Relaxed crystal structures

SrRhBi2 (P4/nmm), relaxed in r2SCAN+rVV10:
{"group": "P4/nmm", "origin": 2, "cell": {"a": 4.582, "c": 10.522}, "sites": [["Sr", "2c", 0.25, 0.25, 0.2465], ["Rh", "2a", 0.75, 0.25, 0], ["Bi", "2b", 0.75, 0.25, 0.5], ["Bi", "2c", 0.25, 0.25, 0.8627]]}

InGaBi2 (P4/nmm), relaxed in r2SCAN+rVV10:
{"group": "P4/nmm", "origin": 2, "cell": {"a": 4.694, "c": 10.457}, "sites": [["In", "2a", 0.75, 0.25, 0], ["Ga", "2b", 0.75, 0.25, 0.5], ["Bi", "2c", 0.25, 0.25, 0.1878], ["Bi", "2c", 0.25, 0.25, 0.6638]]}
